Relaxed structures from a DFT study of a Si vacancy near the interface of SiO2 on Si(001) under 1.5% biaxial tension

They can include metastable forms and reference structures, such as a clean host or a free molecule. Learned potentials proposed many of the starting structures, and made any amorphous part.

A periodic cell (H12O138Si265, charge -2), relaxed in HSE06:
415
Lattice="11.0519 11.0519 0 -11.0519 11.0519 0 0.5807 0.1501 29.684" pbc="T T T"
O -8.188 8.308 0.185
O 2.86 8.308 0.178
O -2.605 2.736 0.289
O -2.597 13.785 0.293
Si 1.703 7.206 0.63
Si 3.986 9.438 0.645
Si 1.706 18.258 0.635
Si -1.741 9.246 0.741
Si -7.066 9.441 0.656
Si -9.731 12.327 0.721
Si 1.321 12.327 0.726
Si -6.575 15.235 0.655
Si 4.467 15.238 0.658
Si -1.744 20.302 0.737
Si -3.455 7.494 0.796
Si -3.69 12.644 0.791
Si 7.355 12.648 0.787
Si -3.454 18.548 0.788
Si -1.489 3.81 0.878
Si -1.481 14.861 0.879
Si 2.887 5.503 1.863
Si -5.376 8.323 1.943
Si 5.677 8.324 1.934
Si 2.887 16.559 1.872
Si -2.606 5.588 1.989
Si 0.1 8.321 1.973
Si -8.195 11.056 1.99
Si 2.864 11.054 1.985
Si -2.603 16.643 1.981
Si 0.097 19.376 1.968
Si -2.617 11.002 2.085
Si 8.428 11.005 2.079
Si -5.292 13.857 2.057
Si 5.754 13.856 2.053
Si 0.06 2.633 2.168
Si 0.068 13.691 2.174
Si 1.521 4.132 3.297
Si -6.749 6.865 3.268
Si 4.306 6.866 3.258
Si 1.479 9.691 3.35
Si -6.762 12.444 3.309
Si 4.295 12.44 3.308
Si 1.525 15.19 3.306
Si -3.979 4.212 3.393
Si -1.182 6.877 3.364
Si -9.581 9.69 3.35
Si -4.092 9.704 3.387
Si 6.958 9.704 3.382
Si -3.971 15.271 3.39
Si -1.185 17.934 3.358
Si -1.261 12.327 3.5
Si 9.782 12.324 3.496
Si 2.906 8.264 4.62
Si 2.896 19.316 4.623
Si -2.633 2.761 4.725
Si -5.411 5.533 4.71
Si 0.176 5.497 4.703
Si -2.64 8.276 4.661
Si -5.429 11.083 4.727
Si 5.627 11.081 4.729
Si -8.15 13.818 4.663
Si -2.627 13.82 4.723
Si 2.911 13.816 4.662
Si -5.405 16.595 4.704
Si 0.172 16.557 4.701
Si -2.642 19.333 4.657
Si 0.15 11 4.794
Si 0.138 22.049 4.793
Si -1.22 4.118 6.044
Si -4.014 6.906 6.034
Si 1.552 6.893 6.021
Si -6.809 9.655 6.014
Si 4.254 9.653 6.018
Si -9.528 12.432 6.041
Si 1.539 12.439 6.043
Si -6.777 15.196 6.03
Si -1.219 15.183 6.045
Si 4.275 15.183 6.047
Si -4.01 17.97 6.036
Si 1.539 17.951 6.027
Si -1.269 9.624 6.066
Si 7.027 12.445 6.067
Si -4.029 12.455 6.056
Si -1.277 20.675 6.072
Si 0.143 2.741 7.403
Si -2.623 5.501 7.36
Si 2.91 5.521 7.393
Si 0.141 8.248 7.372
Si -5.411 8.288 7.364
Si 5.651 8.295 7.381
Si -8.169 11.037 7.377
Si -2.641 11.049 7.382
Si 2.897 11.04 7.378
Si 8.411 11.042 7.405
Si -5.402 13.827 7.39
Si 0.152 13.804 7.393
Si 5.659 13.812 7.411
Si -2.624 16.565 7.366
Si 2.891 16.567 7.391
Si 0.128 19.304 7.387
Si 1.531 4.12 8.728
Si -1.236 6.862 8.704
Si 4.292 6.906 8.744
Si -4.041 9.671 8.708
Si 1.508 9.657 8.707
Si 7.021 9.668 8.749
Si -6.788 12.432 8.7
Si -1.246 12.43 8.725
Si 4.282 12.41 8.73
Si -4.003 15.199 8.724
Si 1.515 15.184 8.748
Si 7.065 15.185 8.741
Si -1.247 17.923 8.73
Si 4.267 17.956 8.726
Si 1.493 20.711 8.723
Si 9.806 12.412 8.757
Si -2.642 8.255 10.001
Si -5.425 11.063 10.039
Si 0.141 5.488 10.056
Si 2.888 8.3 10.071
Si 0.131 11.031 10.053
Si 5.638 11.045 10.109
Si -8.133 13.804 10.078
Si -2.634 13.807 10.072
Si 2.918 13.797 10.072
Si 8.436 13.802 10.119
Si 0.114 16.544 10.098
Si -5.375 16.566 10.085
Si 5.666 16.572 10.052
Si -2.647 19.299 10.059
Si 2.875 19.341 10.072
Si 0.143 22.088 10.104
Si -1.284 9.629 11.342
Si -4.018 6.908 11.38
Si 1.528 6.866 11.374
Si 9.781 9.62 11.39
Si -6.824 9.722 11.393
Si -9.481 12.406 11.433
Si -4.068 12.449 11.38
Si 1.542 12.399 11.391
Si -6.737 15.173 11.427
Si 4.314 15.181 11.411
Si 1.506 17.932 11.418
Si -1.194 4.122 11.457
Si 7.044 6.886 11.452
Si 4.267 9.655 11.463
Si 7.007 12.437 11.457
Si -1.279 15.184 11.461
Si -2.721 10.986 12.635
Si -2.651 5.513 12.726
Si 2.961 5.556 12.731
Si 0.074 8.214 12.658
Si -5.404 8.349 12.66
Si 8.374 10.977 12.717
Si 0.162 13.77 12.706
Si 2.95 16.57 12.738
Si 0.252 2.757 12.79
Si 5.621 8.222 12.798
Si 2.887 11.052 12.812
Si -5.426 13.759 12.815
Si 0.076 19.275 12.753
Si -8.085 11.111 12.853
Si 5.647 13.841 12.855
Si -2.683 16.543 12.859
Si -1.294 12.33 13.885
Si 9.805 12.377 13.932
Si 1.473 9.533 13.981
Si 1.575 15.153 14.041
Si 4.33 18.042 14.026
Si 1.483 20.672 14.005
Si 1.62 4.233 14.118
Si -1.356 6.938 14.064
Si 6.99 9.613 14.11
Si -4.116 9.716 14.083
Si 4.378 6.768 14.219
Si 4.26 12.453 14.23
Si -4.09 15.157 14.211
Si 7.078 15.248 14.181
Si -1.281 17.927 14.193
Si -6.908 12.659 14.296
Si -0.002 10.866 15.196
Si 0.057 5.546 15.266
Si 2.867 8.216 15.338
Si 11.112 10.967 15.297
Si -2.546 13.709 15.3
Si 8.541 13.749 15.347
Si -2.734 8.324 15.4
Si -5.431 11.172 15.444
Si 0.219 16.502 15.396
Si 2.871 19.341 15.362
Si -5.232 5.823 15.454
Si 8.287 8.213 15.533
Si 5.666 11.023 15.502
Si 3.068 14.061 15.566
O 1.037 11.902 15.931
Si -5.583 16.12 15.872
O 1.127 0.937 16.024
Si 3.096 4.092 16.057
Si -0.742 3.733 16.523
Si -0.796 14.717 16.529
Si 1.615 6.659 16.595
Si 4.096 9.68 16.69
Si -6.931 9.783 16.659
Si -1.544 9.856 16.658
Si 9.5 9.872 16.696
Si -3.641 12.192 16.727
Si 7.388 12.2 16.699
Si 4.249 15.744 16.662
Si 1.813 17.692 16.693
Si 1.004 2.207 17.025
O 2.638 5.447 16.963
Si 6.859 6.976 17.043
Si -4.05 7.217 17.015
Si 0.809 13.079 17.016
O 2.326 13.674 17.028
O 2.474 2.906 17.085
O -2.577 11.019 17.182
O 8.466 11.059 17.21
O -5.26 15.165 17.244
O 3.037 16.721 17.223
H -7.859 10.644 17.447
H 3.209 10.608 17.449
H -1.156 4.126 17.887
H -1.203 15.112 17.892
O 5.08 15.095 17.911
O 0.981 7.284 17.967
O -0.98 9.082 17.992
O 6.856 13.095 17.967
O 1.045 18.343 17.98
O -0.899 20.19 18.015
Si -5.545 8.669 18.13
O -3.966 13.043 18.098
Si 5.49 8.55 18.158
O 0.484 1.5 18.405
O 0.319 12.333 18.367
Si -4.453 14.549 18.476
O -3.423 4.52 18.648
Si 6.4 14.501 18.621
Si -0.35 7.773 18.715
Si -0.291 18.86 18.722
O -1.42 6.543 18.766
O -1.37 17.646 18.756
Si -2.991 6.089 18.886
O -3.222 15.544 18.892
Si -2.935 17.163 18.943
O -4.892 9.938 18.977
O 6.096 9.866 18.988
O -6.136 7.666 19.308
O 4.846 7.604 19.352
O -5.425 14.4 19.76
Si 0.082 1.308 19.941
Si 0.062 12.302 19.949
O 5.938 14.19 20.126
O 0.109 8.257 20.195
O 9.525 12.226 20.223
O 0.168 19.346 20.202
O -1.527 12.249 20.316
Si 5.805 10.499 20.45
Si -5.252 10.587 20.417
O -6.18 11.907 20.364
O -3.283 6.349 20.482
O 0.695 10.912 20.524
O -10.33 10.955 20.486
O 4.847 11.804 20.503
O 0.745 13.638 20.527
O -3.203 17.538 20.53
O 0.625 2.62 20.691
Si -6.262 13.476 20.772
O -7.802 13.926 20.767
O 3.355 13.936 20.772
Si 4.682 7.789 20.947
Si -6.361 7.856 20.9
O 7.223 10.984 21.038
Si 4.843 13.358 20.962
Si 0.024 9.566 21.135
O -3.862 11.042 21.095
O 1.78 16.041 21.11
Si 0.075 20.665 21.131
O 1.717 5.006 21.161
O -6.052 9.422 21.247
O 3.177 18.424 21.225
O 3.154 7.373 21.3
O 5.058 9.333 21.316
Si 8.762 11.305 21.329
Si 1.908 14.414 21.327
Si 1.85 3.382 21.397
O -1.551 9.859 21.392
O 9.559 9.903 21.425
Si -2.306 11.289 21.372
O 5.651 6.831 21.817
O -5.389 6.934 21.805
Si -3.949 6.219 21.951
Si 2.449 17.212 22.013
Si -3.901 17.302 21.964
Si 2.413 6.156 22.064
O -5.624 13.683 22.253
O -4.069 4.666 22.431
O -3.932 15.734 22.408
O 0.76 9.26 22.537
O 5.338 13.563 22.494
O 0.816 20.351 22.531
O -2.166 11.97 22.822
O 8.833 12.061 22.751
O 1.685 2.962 22.944
O 3.551 5.341 22.872
O 1.667 13.98 22.86
O 3.583 16.422 22.859
O 1.373 6.777 23.13
O -3.14 7.017 23.114
O 1.391 17.842 23.058
Si -4.732 14.592 23.24
O -3.168 18.124 23.161
Si 6.272 14.575 23.344
H 2.139 3.449 23.634
H 2.076 14.47 23.577
Si 0.722 19.191 23.648
Si 0.693 8.132 23.684
O -0.829 7.804 24.045
O -0.805 18.864 23.999
O -3.767 13.604 24.09
Si -2.846 12.28 24.237
Si 8.23 12.31 24.215
O 7.316 13.652 24.172
O -5.668 15.343 24.334
Si 4.043 5.177 24.382
O 5.346 15.359 24.42
Si 4.002 16.24 24.391
Si -2.291 7.317 24.456
Si -2.261 18.403 24.466
O -3.719 10.973 24.701
O 7.375 10.988 24.677
O 4.283 6.63 25.033
O 1.429 8.665 25.009
O 2.76 15.411 25.045
O 1.455 19.683 24.992
O 2.827 4.358 25.093
O 4.221 17.685 25.063
O -1.619 12.598 25.249
O 9.496 12.593 25.191
O -2.167 5.927 25.298
O -2.13 17.011 25.307
O -2.93 8.513 25.37
O 8.183 8.554 25.393
O -5.445 8.908 25.476
O 5.652 8.911 25.46
H -8.131 10.632 25.502
H 2.921 10.653 25.503
Si 7.067 9.712 25.648
Si -4.02 9.688 25.658
O 0.83 2.759 25.889
O 0.809 13.796 25.878
Si 4.731 7.738 26.125
Si -8.809 9.485 26.116
Si 2.252 9.502 26.119
Si -6.353 7.731 26.151
Si -0.674 2.28 26.322
Si 2.109 3.637 26.349
Si -0.692 13.333 26.345
Si 2.082 14.692 26.326
O -1.471 3.659 26.698
Si -1.893 5.236 26.736
O -7.674 8.473 26.743
O 3.401 8.479 26.703
O -1.461 14.731 26.715
Si -1.886 16.307 26.744
O -7.817 13.747 27.022
O 3.227 13.772 26.998
O 7.027 10.367 27.139
O -5.594 15.232 27.125
O 5.465 15.23 27.142
O -5.494 6.875 27.248
O 5.562 6.882 27.243
O 1.222 10.074 27.246
O -4.03 10.331 27.156
O 1.193 21.113 27.22
O 1.649 15.866 27.333
O 1.672 4.809 27.356
O -0.673 6.066 27.441
O -0.456 1.15 27.483
O -0.45 12.204 27.502
O -5.593 12.516 27.484
O 5.429 12.52 27.492
O -3.283 16.436 27.547
O -0.681 17.137 27.473
O -3.277 5.378 27.561
Si -6.366 13.92 27.713
Si 4.667 13.93 27.715
Si -4.871 16.535 27.802
Si 6.185 16.532 27.813
Si 0.227 10.903 28.23
Si 11.274 10.905 28.214
Si -4.8 11.291 28.214
Si 6.243 11.301 28.208
Si 0.618 5.575 28.302
Si 0.618 16.628 28.307
O -0.881 9.881 28.851
O 10.167 9.893 28.85
O 1.438 6.777 29.011
H -3.161 7.388 29.049
O 5.21 10.345 29.016
O -5.845 10.355 29.03
O 1.454 17.82 29.014
H -3.161 18.444 29.04
O -3.717 12.001 29.177
O 7.321 12.013 29.173
O -6.555 14.25 29.286
O 4.465 14.265 29.286
H 2.498 2.361 29.45
O 0.042 4.507 29.355
H 2.482 13.394 29.428
O 0.057 15.55 29.357
O -5.142 16.45 29.403
O 5.911 16.451 29.413
O -10.009 11.408 29.505
O 1.024 11.399 29.539
